Relaxed structures: P21/m ZrTe3(001) on I4/mmm Pt2Si(100)

1 cell of ZrTe3(001) on 1 of Pt2Si(100), with [010] along [010]; the film is strained by +0.7% and −0.9% in the plane and +0.5% along its normal. The learned potential PET-MAD placed the film on the substrate, for up to three pairs of terminations. DFT then relaxed up to 6 Å on each side of the interface, with the rest of the substrate held and the rest of the film rigid, and the same atoms of each slab alone.

The interface (12 Pt, 6 Si, 12 Te and 4 Zr atoms), relaxed in r2SCAN+rVV10:
34
Lattice="3.9379 0 0 0 5.9544 0 0 0 43.2" pbc="T T F"
Si 1.968 2.977 6.889
Pt 3.936 1.571 6.961
Pt 3.936 4.379 6.966
Si 0 0.001 8.783
Pt 1.968 1.473 8.903
Pt 1.968 4.484 8.905
Pt 0 1.482 10.844
Si 1.97 2.978 10.835
Pt 3.937 4.475 10.844
Si 3.937 0.001 12.812
Pt 1.969 1.5 12.816
Pt 1.969 4.457 12.816
Pt 0 1.518 14.76
Si 1.969 2.979 14.846
Pt 0 4.439 14.761
Si 3.937 0.002 16.628
Pt 1.969 1.468 16.79
Pt 1.969 4.489 16.79
Te 1.972 1.501 19.462
Te 1.972 4.455 19.463
Zr 0.003 2.977 21.094
Te 0.003 0.004 22.225
Te 1.972 2.977 23.292
Zr 1.972 0.003 24.417
Te 0.008 4.536 26.099
Te 3.935 1.376 26.159
Te 1.968 3.002 29.492
Te 1.973 5.778 29.572
Zr 0.001 4.358 31.253
Te 0.003 1.392 32.376
Te 1.972 4.364 33.451
Zr 1.972 1.396 34.583
Te 3.937 2.78 36.298
Te 0.008 5.944 36.276

The slab of I4/mmm Pt2Si(100) alone (12 Pt and 6 Si atoms), relaxed in r2SCAN+rVV10:
18
Lattice="3.9379 0 0 0 5.9544 0 0 0 23.04" pbc="T T F"
Si 1.968 2.977 6.587
Pt 3.936 1.571 6.66
Pt 3.936 4.379 6.665
Si 0 0.001 8.481
Pt 1.968 1.473 8.602
Pt 1.968 4.484 8.604
Pt 0 1.482 10.543
Si 1.97 2.978 10.534
Pt 3.937 4.475 10.542
Si 0 0.001 12.517
Pt 1.969 1.502 12.511
Pt 1.969 4.455 12.511
Pt 0 1.504 14.455
Pt 0 4.451 14.455
Si 1.969 2.978 14.553
Pt 1.969 1.367 16.373
Pt 1.969 4.587 16.374
Si 0 0 16.52

The strained slab of P21/m ZrTe3(001) alone (12 Te and 4 Zr atoms), relaxed in r2SCAN+rVV10:
16
Lattice="3.9379 0 0 0 5.9544 0 0 0 30.24" pbc="T T F"
Te 1.976 1.6 6.645
Te 1.976 4.372 6.661
Zr 0.007 2.98 8.386
Te 0.005 0.007 9.505
Te 1.976 2.978 10.587
Zr 1.974 0.005 11.706
Te 0 1.379 13.448
Te 0.011 4.539 13.389
Te 1.97 3.004 16.781
Te 1.976 5.78 16.862
Zr 0.004 4.36 18.542
Te 0.005 1.394 19.666
Te 1.974 4.366 20.741
Zr 1.974 1.399 21.873
Te 0.002 2.782 23.588
Te 0.01 5.946 23.566
